Relaxed structures from a DFT study of these cases:
- solid Sn(NO3)4; molecular crystal, 4 formula units per primitive cell
- gaseous Sn(NO3)4; 4 formula units per primitive cell

They can include metastable forms, forms that only their symmetry keeps from distorting, and reference structures, such as a clean host or a free molecule. Many lattices were held, and may come from another functional.

The crystal (Sn(NO3)4), relaxed in rev-vdW-DF2 with the lattice free:
{"group": "P2_1/c", "cell": {"a": 7.855, "b": 13.799, "c": 10.176, "beta": 123.72}, "sites": [["N", "4e", 0.0031, 0.5638, 0.8386], ["N", "4e", 0.0987, 0.6721, 0.4682], ["N", "4e", 0.3533, 0.2427, 0.4435], ["N", "4e", 0.4874, 0.0478, 0.2222], ["O", "4e", 0.0189, 0.105, 0.0737], ["O", "4e", 0.0322, 0.6043, 0.9682], ["O", "4e", 0.1429, 0.7142, 0.3731], ["O", "4e", 0.1487, 0.018, 0.7528], ["O", "4e", 0.1534, 0.5789, 0.8221], ["O", "4e", 0.1934, 0.7118, 0.6076], ["O", "4e", 0.2074, 0.2206, 0.9339], ["O", "4e", 0.4012, 0.5098, 0.6159], ["O", "4e", 0.4015, 0.2399, 0.8397], ["O", "4e", 0.4319, 0.6288, 0.2851], ["O", "4e", 0.4795, 0.183, 0.5548], ["O", "4e", 0.4886, 0.5355, 0.1392], ["Sn", "4e", 0.3233, 0.6706, 0.0388]]}

A free molecule (4 N, 12 O and 1 Sn atoms), relaxed in rev-vdW-DF2:
17
pbc="F F F"
O -2.577 0.081 2.847
O -2.465 -0.637 -2.877
O 2.229 2.858 1.271
O 2.812 -2.303 -1.242
O -0.899 -0.942 1.811
O -1.639 0.971 1.036
O -1.062 0.726 -1.823
O -1.376 -1.304 -1.054
O 1.431 0.787 1.427
O 0.764 2.086 -0.21
O 1.584 -0.454 -1.41
O 1.197 -1.87 0.221
N -1.758 0.026 1.967
N -1.687 -0.406 -1.987
N 1.52 1.983 0.848
N 1.925 -1.603 -0.828
Sn 0 0 0
